Relaxed structures: P6/mmm ThIr5(10-10) on P-3m1 Ge2Sb2Te5(0001)

4 cells of ThIr5(10-10) on 6 of Ge2Sb2Te5(0001), with [0001] along [11-20]; the film is strained by +4.4% and −2.1% in the plane and −1.9% along its normal. The learned potential PET-MAD placed the film on the substrate, for up to three pairs of terminations. DFT then relaxed up to 6 Å on each side of the interface, with the rest of the substrate held and the rest of the film rigid, and the same atoms of each slab alone.

The interface (24 Ge, 60 Ir, 24 Sb, 60 Te and 12 Th atoms), relaxed in r2SCAN+rVV10:
180
Lattice="4.2433 0 0 0 22.0486 0 0 0 60.48" pbc="T T F"
Te 2.125 1.227 7.276
Te 0.003 4.902 7.276
Te 2.125 8.577 7.276
Te 0.003 12.251 7.276
Te 2.125 15.926 7.276
Te 0.003 19.601 7.276
Sb 0.006 0.004 8.982
Sb 2.127 3.679 8.982
Sb 0.006 7.353 8.982
Sb 2.127 11.028 8.982
Sb 0.006 14.703 8.982
Sb 2.127 18.378 8.982
Te 0.002 2.452 10.998
Te 2.124 6.127 10.998
Te 0.002 9.802 10.998
Te 2.124 13.476 10.998
Te 0.002 17.151 10.998
Te 2.124 20.826 10.998
Ge 2.122 1.225 12.658
Ge 0 4.9 12.658
Ge 2.122 8.575 12.658
Ge 0 12.249 12.658
Ge 2.122 15.924 12.658
Ge 0 19.599 12.658
Te 0 0 14.377
Te 2.122 3.675 14.377
Te 0 7.35 14.377
Te 2.122 11.024 14.377
Te 0 14.699 14.377
Te 2.122 18.374 14.377
Ge 0 2.45 16.095
Ge 2.122 6.125 16.095
Ge 0 9.799 16.095
Ge 2.122 13.474 16.095
Ge 0 17.149 16.095
Ge 2.122 20.824 16.095
Te 2.122 1.225 17.755
Te 0 4.9 17.755
Te 2.122 8.575 17.755
Te 0 12.249 17.755
Te 2.122 15.924 17.755
Te 0 19.599 17.755
Sb 0 0 19.784
Sb 2.122 3.675 19.784
Sb 0 7.35 19.784
Sb 2.122 11.024 19.784
Sb 0 14.699 19.784
Sb 2.122 18.374 19.784
Te 0 2.45 21.486
Te 2.122 6.125 21.486
Te 0 9.799 21.486
Te 2.122 13.474 21.486
Te 0 17.149 21.486
Te 2.122 20.824 21.486
Te 2.122 1.225 24.597
Te 0 4.9 24.597
Te 2.122 8.575 24.597
Te 0 12.249 24.597
Te 2.122 15.924 24.597
Te 0 19.599 24.597
Sb 0 0 26.3
Sb 2.122 3.675 26.3
Sb 0 7.35 26.3
Sb 2.122 11.024 26.3
Sb 0 14.699 26.3
Sb 2.122 18.374 26.3
Te 0 2.45 28.329
Te 2.122 6.125 28.329
Te 0 9.799 28.329
Te 2.122 13.474 28.329
Te 0 17.149 28.329
Te 2.122 20.824 28.329
Ge 2.122 1.225 29.988
Ge 0 4.9 29.988
Ge 2.122 8.575 29.988
Ge 0 12.249 29.988
Ge 2.122 15.924 29.988
Ge 0 19.599 29.988
Te 0 0 31.707
Te 2.122 3.675 31.707
Te 0 7.35 31.707
Te 2.122 11.024 31.707
Te 0 14.699 31.707
Te 2.122 18.374 31.707
Ge 0 2.45 33.425
Ge 2.122 6.125 33.425
Ge 0 9.799 33.425
Ge 2.122 13.474 33.425
Ge 0 17.149 33.425
Ge 2.122 20.824 33.425
Te 2.104 1.209 34.748
Te 2.138 15.917 35.078
Te 0.002 19.612 35.125
Te 0.034 4.927 35.171
Te 2.095 8.509 35.228
Te 4.135 12.256 35.204
Sb 2.113 2.729 37.122
Sb 2.115 18.364 37.061
Sb 0.374 7.135 37.152
Sb 0.786 14.611 37.343
Sb 2.19 12.036 37.37
Sb 4.241 0.749 37.511
Te 1.899 5.505 39.293
Te 2.089 16.432 39.366
Te 1.957 20.103 39.45
Te 1.845 9.003 39.451
Te 3.994 12.744 39.769
Te 4.062 1.826 40.076
Ir 1.914 7.158 41.378
Ir 1.919 18.283 41.405
Ir 1.918 12.747 41.455
Ir 1.932 1.621 41.608
Th 4.002 10.034 41.73
Th 4.046 4.568 41.819
Th 4.095 15.481 41.798
Th 4.049 21.049 41.816
Ir 4.041 7.291 42.862
Ir 4.047 18.273 42.875
Ir 4.044 12.754 42.995
Ir 4.053 1.736 43.122
Ir 1.924 5.908 43.741
Ir 1.917 8.635 43.656
Ir 1.93 14.133 43.748
Ir 1.926 16.905 43.695
Ir 1.925 19.648 43.688
Ir 1.931 3.137 43.797
Ir 1.911 11.425 43.804
Ir 1.934 0.41 43.945
Ir 4.04 9.998 44.602
Ir 4.045 4.569 44.665
Ir 4.043 15.552 44.65
Ir 4.046 21.007 44.658
Th 4.04 7.333 46.038
Ir 1.915 9.924 46.024
Th 4.04 12.806 46.05
Th 4.037 18.313 46.033
Th 4.046 1.808 46.096
Ir 1.919 4.367 46.07
Ir 1.916 15.355 46.054
Ir 1.92 20.802 46.068
Ir 4.048 4.592 47.553
Ir 4.048 10.104 47.553
Ir 4.048 15.616 47.553
Ir 4.048 21.128 47.553
Ir 1.927 0.551 48.14
Ir 1.927 6.063 48.14
Ir 1.927 11.575 48.14
Ir 1.927 17.087 48.14
Ir 1.927 3.312 48.49
Ir 1.927 8.824 48.49
Ir 1.927 14.336 48.49
Ir 1.927 19.849 48.49
Ir 4.086 1.827 49.115
Ir 4.086 7.339 49.115
Ir 4.086 12.851 49.115
Ir 4.086 18.363 49.115
Th 3.747 4.592 50.465
Th 3.747 10.104 50.465
Th 3.747 15.616 50.465
Th 3.747 21.128 50.465
Ir 2.003 1.699 50.581
Ir 2.003 7.211 50.581
Ir 2.003 12.723 50.581
Ir 2.003 18.235 50.581
Ir 1.214 0.254 52.609
Ir 1.208 3.147 52.57
Ir 1.214 5.766 52.609
Ir 1.208 8.659 52.57
Ir 1.214 11.279 52.609
Ir 1.208 14.171 52.57
Ir 1.214 16.791 52.609
Ir 1.208 19.683 52.57
Ir 3.347 1.695 52.876
Ir 3.347 7.207 52.876
Ir 3.347 12.719 52.876
Ir 3.347 18.232 52.876
Ir 3.334 4.435 53.259
Ir 3.334 9.947 53.259
Ir 3.334 15.459 53.259
Ir 3.334 20.972 53.259

The strained slab of P6/mmm ThIr5(10-10) alone (60 Ir and 12 Th atoms), relaxed in r2SCAN+rVV10:
72
Lattice="4.2433 0 0 0 22.0486 0 0 0 25.6" pbc="T T F"
Ir 1.928 1.516 6.871
Ir 1.928 7.032 6.87
Ir 1.929 12.536 6.872
Ir 1.929 18.053 6.87
Th 4.038 4.585 7.268
Th 4.037 10.095 7.267
Th 4.039 15.608 7.268
Th 4.042 21.12 7.268
Ir 4.05 1.801 8.279
Ir 4.05 7.313 8.28
Ir 4.05 12.825 8.28
Ir 4.05 18.338 8.279
Ir 1.926 3.111 9.087
Ir 1.926 8.623 9.089
Ir 1.926 14.136 9.087
Ir 1.926 19.648 9.088
Ir 1.928 0.402 9.237
Ir 1.928 5.914 9.235
Ir 1.928 11.427 9.239
Ir 1.928 16.939 9.236
Ir 4.049 4.519 10.01
Ir 4.049 10.033 10.009
Ir 4.049 15.544 10.009
Ir 4.049 21.056 10.01
Ir 1.928 4.352 11.425
Ir 1.928 9.861 11.426
Ir 1.928 15.376 11.425
Ir 1.928 20.887 11.425
Th 4.047 1.783 11.485
Th 4.047 7.295 11.485
Th 4.048 12.809 11.486
Th 4.046 18.32 11.486
Ir 4.053 4.541 12.942
Ir 4.053 10.053 12.942
Ir 4.053 15.565 12.942
Ir 4.053 21.077 12.942
Ir 1.932 0.5 13.529
Ir 1.932 6.012 13.529
Ir 1.932 11.524 13.529
Ir 1.932 17.036 13.529
Ir 1.931 3.261 13.879
Ir 1.931 8.773 13.879
Ir 1.931 14.285 13.879
Ir 1.931 19.797 13.879
Ir 4.09 1.776 14.504
Ir 4.09 7.288 14.504
Ir 4.09 12.8 14.504
Ir 4.09 18.312 14.504
Th 3.752 4.541 15.854
Th 3.752 10.053 15.854
Th 3.752 15.565 15.854
Th 3.752 21.077 15.854
Ir 2.008 1.648 15.97
Ir 2.008 7.16 15.97
Ir 2.008 12.672 15.97
Ir 2.008 18.184 15.97
Ir 1.218 0.203 17.998
Ir 1.213 3.096 17.959
Ir 1.218 5.715 17.998
Ir 1.213 8.608 17.959
Ir 1.218 11.228 17.998
Ir 1.213 14.12 17.959
Ir 1.218 16.74 17.998
Ir 1.213 19.632 17.959
Ir 3.351 1.644 18.265
Ir 3.351 7.156 18.265
Ir 3.351 12.668 18.265
Ir 3.351 18.18 18.265
Ir 3.338 4.384 18.648
Ir 3.338 9.896 18.648
Ir 3.338 15.408 18.648
Ir 3.338 20.92 18.648

The interface (24 Ge, 60 Ir, 24 Sb, 60 Te and 12 Th atoms), relaxed in r2SCAN+rVV10:
180
Lattice="4.2433 0 0 0 22.0486 0 0 0 60.48" pbc="T T F"
Te 2.125 1.227 7.563
Te 0.003 4.902 7.563
Te 2.125 8.577 7.563
Te 0.003 12.251 7.563
Te 2.125 15.926 7.563
Te 0.003 19.601 7.563
Sb 0.006 0.004 9.269
Sb 2.127 3.679 9.269
Sb 0.006 7.353 9.269
Sb 2.127 11.028 9.269
Sb 0.006 14.703 9.269
Sb 2.127 18.378 9.269
Te 0.002 2.452 11.285
Te 2.124 6.127 11.285
Te 0.002 9.802 11.285
Te 2.124 13.476 11.285
Te 0.002 17.151 11.285
Te 2.124 20.826 11.285
Ge 2.122 1.225 12.945
Ge 0 4.9 12.945
Ge 2.122 8.575 12.945
Ge 0 12.249 12.945
Ge 2.122 15.924 12.945
Ge 0 19.599 12.945
Te 0 0 14.663
Te 2.122 3.675 14.663
Te 0 7.35 14.663
Te 2.122 11.024 14.663
Te 0 14.699 14.663
Te 2.122 18.374 14.663
Ge 0 2.45 16.382
Ge 2.122 6.125 16.382
Ge 0 9.799 16.382
Ge 2.122 13.474 16.382
Ge 0 17.149 16.382
Ge 2.122 20.824 16.382
Te 2.122 1.225 18.042
Te 0 4.9 18.042
Te 2.122 8.575 18.042
Te 0 12.249 18.042
Te 2.122 15.924 18.042
Te 0 19.599 18.042
Sb 0 0 20.071
Sb 2.122 3.675 20.071
Sb 0 7.35 20.071
Sb 2.122 11.024 20.071
Sb 0 14.699 20.071
Sb 2.122 18.374 20.071
Te 0 2.45 21.773
Te 2.122 6.125 21.773
Te 0 9.799 21.773
Te 2.122 13.474 21.773
Te 0 17.149 21.773
Te 2.122 20.824 21.773
Te 2.122 1.225 24.884
Te 0 4.9 24.884
Te 2.122 8.575 24.884
Te 0 12.249 24.884
Te 2.122 15.924 24.884
Te 0 19.599 24.884
Sb 0 0 26.586
Sb 2.122 3.675 26.586
Sb 0 7.35 26.586
Sb 2.122 11.024 26.586
Sb 0 14.699 26.586
Sb 2.122 18.374 26.586
Te 0 2.45 28.616
Te 2.122 6.125 28.616
Te 0 9.799 28.616
Te 2.122 13.474 28.616
Te 0 17.149 28.616
Te 2.122 20.824 28.616
Ge 2.122 1.225 30.275
Ge 0 4.9 30.275
Ge 2.122 8.575 30.275
Ge 0 12.249 30.275
Ge 2.122 15.924 30.275
Ge 0 19.599 30.275
Te 0 0 31.994
Te 2.122 3.675 31.994
Te 0 7.35 31.994
Te 2.122 11.024 31.994
Te 0 14.699 31.994
Te 2.122 18.374 31.994
Ge 0 2.45 33.712
Ge 2.122 6.125 33.712
Ge 0 9.799 33.712
Ge 2.122 13.474 33.712
Ge 0 17.149 33.712
Ge 2.122 20.824 33.712
Te 2.155 1.175 35.279
Te 4.211 12.2 35.276
Te 4.192 4.94 35.386
Te 2.104 8.651 35.426
Te 2.173 15.963 35.386
Te 0.017 19.675 35.426
Sb 0.167 7.228 37.033
Sb 1.953 18.25 37.033
Sb 1.019 2.255 37.662
Sb 1.09 13.283 37.663
Te 1.069 5.239 39.239
Sb 1.036 10.749 39.175
Te 1.04 16.265 39.237
Sb 1.073 21.771 39.174
Te 3.14 2.464 40.064
Te 3.141 8.131 40.104
Te 3.211 13.49 40.064
Te 3.212 19.156 40.104
Ir 3.189 0.041 40.823
Ir 3.181 5.645 40.781
Ir 3.163 11.066 40.823
Ir 3.171 16.669 40.78
Ir 1.057 1.719 41.64
Ir 1.039 7.309 41.582
Ir 1.052 12.744 41.639
Ir 1.07 18.333 41.583
Ir 1.044 10.097 42.048
Ir 1.064 21.121 42.048
Ir 1.06 4.627 42.064
Ir 1.049 15.651 42.064
Ir 3.182 3.176 42.555
Ir 3.166 8.687 42.619
Ir 3.17 14.2 42.555
Ir 3.186 19.711 42.619
Th 3.173 0.413 43.993
Ir 1.056 2.91 44.04
Th 3.175 5.876 43.978
Ir 1.048 8.408 44.043
Th 3.178 11.437 43.993
Ir 1.052 13.934 44.04
Th 3.176 16.9 43.978
Ir 1.06 19.432 44.043
Ir 3.177 3.119 45.498
Ir 3.172 8.608 45.485
Ir 3.175 14.144 45.498
Ir 3.18 19.632 45.485
Ir 1.055 4.581 46.094
Ir 1.055 10.093 46.094
Ir 1.055 15.605 46.094
Ir 1.055 21.117 46.094
Ir 1.054 1.83 46.444
Ir 1.054 7.342 46.444
Ir 1.054 12.854 46.444
Ir 1.054 18.366 46.444
Ir 3.175 0.359 47.023
Ir 3.175 5.871 47.023
Ir 3.175 11.383 47.023
Ir 3.175 16.895 47.023
Ir 1.054 0.101 48.504
Th 3.172 3.07 48.471
Ir 1.054 5.613 48.504
Th 3.172 8.582 48.471
Ir 1.054 11.125 48.504
Th 3.172 14.095 48.471
Ir 1.054 16.637 48.504
Th 3.172 19.607 48.471
Ir 3.176 0.32 49.888
Ir 3.176 5.832 49.888
Ir 3.176 11.344 49.888
Ir 3.176 16.856 49.888
Ir 1.053 1.834 50.599
Ir 1.053 7.346 50.599
Ir 1.053 12.859 50.599
Ir 1.053 18.371 50.599
Ir 1.054 4.561 50.933
Ir 1.054 10.074 50.933
Ir 1.054 15.586 50.933
Ir 1.054 21.098 50.933
Ir 3.176 3.159 51.603
Ir 3.176 8.671 51.603
Ir 3.176 14.183 51.603
Ir 3.176 19.695 51.603
Th 3.169 0.48 52.676
Th 3.169 5.992 52.676
Th 3.169 11.504 52.676
Th 3.169 17.016 52.676
Ir 1.055 2.779 53.017
Ir 1.055 8.292 53.017
Ir 1.055 13.804 53.017
Ir 1.055 19.316 53.017

The strained slab of P6/mmm ThIr5(10-10) alone (60 Ir and 12 Th atoms), relaxed in r2SCAN+rVV10:
72
Lattice="4.2433 0 0 0 22.0486 0 0 0 25.6" pbc="T T F"
Ir 2.549 0.052 6.942
Ir 2.549 5.564 6.941
Ir 2.549 11.076 6.942
Ir 2.549 16.588 6.942
Ir 2.563 2.834 7.261
Ir 2.562 8.346 7.261
Ir 2.563 13.858 7.261
Ir 2.562 19.37 7.262
Ir 0.442 1.404 7.572
Ir 0.436 4.277 7.587
Ir 0.442 6.916 7.572
Ir 0.436 9.789 7.587
Ir 0.442 12.428 7.572
Ir 0.436 15.302 7.587
Ir 0.442 17.94 7.572
Ir 0.436 20.814 7.587
Ir 1.113 2.829 9.623
Ir 1.113 8.341 9.623
Ir 1.113 13.853 9.623
Ir 1.113 19.365 9.623
Th 2.981 0.163 9.724
Th 2.981 5.675 9.724
Th 2.981 11.187 9.724
Th 2.981 16.7 9.724
Ir 3.208 2.945 11.05
Ir 3.208 8.458 11.05
Ir 3.208 13.97 11.05
Ir 3.208 19.482 11.05
Ir 1.057 4.419 11.73
Ir 1.057 9.932 11.73
Ir 1.057 15.444 11.73
Ir 1.057 20.956 11.73
Ir 1.057 1.669 12.079
Ir 1.057 7.181 12.079
Ir 1.057 12.693 12.079
Ir 1.057 18.205 12.079
Ir 3.178 0.198 12.658
Ir 3.178 5.71 12.658
Ir 3.178 11.222 12.658
Ir 3.178 16.734 12.658
Th 3.175 2.909 14.107
Ir 1.057 5.451 14.139
Th 3.175 8.421 14.107
Ir 1.057 10.964 14.139
Th 3.175 13.933 14.107
Ir 1.057 16.476 14.139
Th 3.175 19.445 14.107
Ir 1.057 21.988 14.139
Ir 3.179 0.159 15.523
Ir 3.179 5.671 15.523
Ir 3.179 11.183 15.523
Ir 3.179 16.695 15.523
Ir 1.056 1.673 16.234
Ir 1.056 7.185 16.234
Ir 1.056 12.697 16.234
Ir 1.056 18.209 16.234
Ir 1.056 4.4 16.568
Ir 1.056 9.912 16.568
Ir 1.056 15.424 16.568
Ir 1.056 20.937 16.568
Ir 3.179 2.998 17.238
Ir 3.179 8.51 17.238
Ir 3.179 14.022 17.238
Ir 3.179 19.534 17.238
Th 3.171 0.319 18.311
Th 3.171 5.831 18.311
Th 3.171 11.343 18.311
Th 3.171 16.855 18.311
Ir 1.058 2.618 18.652
Ir 1.058 8.13 18.652
Ir 1.058 13.642 18.652
Ir 1.058 19.155 18.652
